Relaxed structures: Fm-3m Rb2PbCl6(110) on Pnma GeS(001)

1 cell of Rb2PbCl6(110) on 2 of GeS(001), with [1-10] along [010]; the film is strained by +3.7% and +0.5% in the plane and −1.2% along its normal. The learned potential PET-MAD placed the film on the substrate, for up to three pairs of terminations. DFT then relaxed up to 6 Å on each side of the interface, with the rest of the substrate held and the rest of the film rigid, and the same atoms of each slab alone.

The interface (42 Cl, 40 Ge, 7 Pb, 14 Rb and 40 S atoms), relaxed in r2SCAN+rVV10:
143
Lattice="7.2042 0 0 0 10.5188 0 0 0 61.44" pbc="T T F"
Ge 2.708 0.469 6.568
Ge 6.31 0.469 6.568
S 0.908 1.477 7.838
S 4.51 1.477 7.838
S 2.705 8.924 7.852
S 6.307 8.924 7.852
Ge 0.899 3.919 8.326
Ge 4.501 3.919 8.326
Ge 0.903 9.251 9.447
Ge 4.505 9.251 9.447
S 2.7 3.632 9.905
S 6.302 3.632 9.905
S 0.902 6.888 10.03
S 4.505 6.888 10.03
Ge 2.708 1.262 10.634
Ge 6.31 1.262 10.634
Ge 2.705 6.58 11.622
Ge 6.307 6.58 11.622
S 0.909 1.608 12.221
S 4.511 1.608 12.221
S 2.702 8.924 12.329
S 6.304 8.924 12.329
Ge 0.9 3.96 12.878
Ge 4.503 3.96 12.878
Ge 0.9 9.219 13.925
Ge 4.503 9.219 13.925
S 2.702 3.664 14.473
S 6.304 3.664 14.473
S 0.9 6.854 14.534
S 4.503 6.854 14.534
Ge 2.702 1.299 15.083
Ge 6.304 1.299 15.083
Ge 2.702 6.559 16.129
Ge 6.304 6.559 16.129
S 0.9 1.595 16.678
S 4.503 1.595 16.678
S 2.702 8.924 16.739
S 6.304 8.924 16.739
Ge 0.9 3.96 17.288
Ge 4.503 3.96 17.288
Ge 0.9 9.219 18.334
Ge 4.503 9.219 18.334
S 2.702 3.664 18.883
S 6.304 3.664 18.883
S 0.9 6.854 18.944
S 4.503 6.854 18.944
Ge 2.702 1.299 19.492
Ge 6.304 1.299 19.492
Ge 2.702 6.559 20.539
Ge 6.304 6.559 20.539
S 0.9 1.595 21.087
S 4.503 1.595 21.087
S 2.702 8.924 21.148
S 6.304 8.924 21.148
Ge 0.9 3.96 21.697
Ge 4.503 3.96 21.697
Ge 0.9 9.219 22.743
Ge 4.503 9.219 22.743
S 2.707 3.652 23.29
S 6.303 3.68 23.304
S 4.427 6.853 23.3
S 0.89 6.867 23.361
Ge 2.689 1.31 24.048
Ge 6.332 1.334 24.018
Ge 2.677 6.638 24.948
Ge 6.227 6.656 24.908
S 6.25 8.975 25.336
S 4.524 1.675 25.632
S 0.898 1.695 25.651
S 2.671 9.043 25.725
Ge 0.959 4.092 26.099
Ge 4.491 4.088 26.147
Ge 4.659 9.554 26.992
Ge 0.943 9.335 27.448
S 0.956 6.762 27.579
S 6.355 3.87 27.72
S 4.419 6.894 27.738
S 2.722 3.727 27.793
Ge 6.252 6.059 28.669
Ge 2.681 5.777 29.006
Cl 2.486 9.837 29.251
Cl 6.74 8.037 30.133
Cl 5.618 5.051 30.57
Pb 4.111 8.437 31.617
Cl 4.593 0.458 31.946
Rb 0.693 0.571 32.024
Rb 0.741 5.999 32.559
Cl 2.189 8.629 33.491
Cl 2.466 3.258 33.663
Cl 6.105 3.338 33.693
Cl 5.676 7.945 33.702
Rb 4.255 0.262 35.36
Cl 0.634 0.62 35.403
Pb 0.679 3.159 35.524
Cl 0.739 5.716 35.719
Rb 4.293 5.695 35.708
Cl 2.478 3.093 37.294
Cl 6.087 3.101 37.294
Cl 2.486 8.36 37.271
Cl 6.079 8.351 37.271
Cl 4.291 0.397 39.053
Rb 0.679 0.458 39.052
Rb 0.681 5.736 39.054
Cl 4.274 5.796 39.054
Pb 4.282 8.356 39.053
Cl 2.477 3.092 40.812
Cl 6.088 3.1 40.812
Cl 2.485 8.361 40.835
Cl 6.08 8.352 40.835
Cl 0.672 0.537 42.596
Rb 4.284 0.476 42.596
Pb 0.68 3.097 42.594
Cl 0.689 5.657 42.594
Rb 4.282 5.717 42.593
Cl 2.478 3.093 44.376
Cl 6.087 3.101 44.376
Cl 2.486 8.36 44.353
Cl 6.079 8.351 44.354
Cl 4.291 0.397 46.135
Rb 0.679 0.458 46.135
Rb 0.681 5.736 46.137
Cl 4.274 5.796 46.137
Pb 4.282 8.356 46.136
Cl 2.477 3.092 47.895
Cl 6.088 3.1 47.895
Cl 2.485 8.361 47.917
Cl 6.08 8.352 47.918
Cl 0.664 0.54 49.641
Cl 0.694 5.654 49.642
Rb 4.285 0.451 49.652
Pb 0.681 3.097 49.682
Rb 4.282 5.738 49.651
Cl 6.041 8.348 51.385
Cl 2.518 8.364 51.381
Cl 2.44 3.085 51.518
Cl 6.115 3.107 51.511
Rb 0.674 0.2 52.993
Rb 0.681 5.991 52.996
Cl 4.293 0.383 53.136
Cl 4.262 5.805 53.133
Pb 4.277 8.354 53.251
Cl 6.152 8.343 54.909
Cl 2.402 8.362 54.913

The strained slab of Fm-3m Rb2PbCl6(110) alone (42 Cl, 7 Pb and 14 Rb atoms), relaxed in r2SCAN+rVV10:
63
Lattice="7.2042 0 0 0 10.5188 0 0 0 38.4" pbc="T T F"
Cl 2.387 8.374 6.878
Cl 6.155 8.367 6.878
Pb 4.271 8.371 8.532
Cl 4.276 0.4 8.666
Cl 4.266 5.824 8.668
Rb 0.668 0.21 8.788
Rb 0.671 6.014 8.789
Cl 2.443 3.107 10.299
Cl 6.103 3.117 10.299
Cl 2.511 8.375 10.411
Cl 6.032 8.368 10.411
Rb 4.272 0.464 12.121
Pb 0.671 3.112 12.116
Rb 4.274 5.761 12.122
Cl 0.664 0.559 12.153
Cl 0.678 5.665 12.153
Cl 2.469 3.108 13.899
Cl 6.079 3.117 13.899
Cl 2.477 8.375 13.876
Cl 6.071 8.367 13.876
Cl 4.282 0.413 15.658
Rb 0.671 0.473 15.657
Rb 0.673 5.751 15.659
Cl 4.265 5.812 15.659
Pb 4.274 8.371 15.658
Cl 2.469 3.107 17.417
Cl 6.079 3.116 17.417
Cl 2.477 8.376 17.44
Cl 6.071 8.368 17.44
Rb 4.275 0.492 19.201
Cl 0.663 0.553 19.201
Pb 0.672 3.112 19.2
Cl 0.68 5.672 19.199
Rb 4.273 5.732 19.198
Cl 2.469 3.108 20.981
Cl 6.079 3.117 20.981
Cl 2.477 8.375 20.958
Cl 6.071 8.367 20.959
Cl 4.282 0.413 22.74
Rb 0.671 0.473 22.74
Rb 0.673 5.751 22.742
Cl 4.265 5.812 22.742
Pb 4.274 8.371 22.741
Cl 2.469 3.107 24.5
Cl 6.079 3.116 24.5
Cl 2.477 8.376 24.523
Cl 6.071 8.368 24.523
Cl 0.656 0.556 26.246
Cl 0.685 5.67 26.247
Rb 4.276 0.467 26.257
Pb 0.673 3.113 26.287
Rb 4.273 5.753 26.256
Cl 2.509 8.379 27.986
Cl 6.032 8.364 27.99
Cl 2.432 3.1 28.123
Cl 6.106 3.123 28.116
Rb 0.665 0.216 29.598
Rb 0.673 6.006 29.601
Cl 4.284 0.398 29.741
Cl 4.253 5.821 29.737
Pb 4.269 8.37 29.856
Cl 2.394 8.377 31.518
Cl 6.143 8.358 31.514
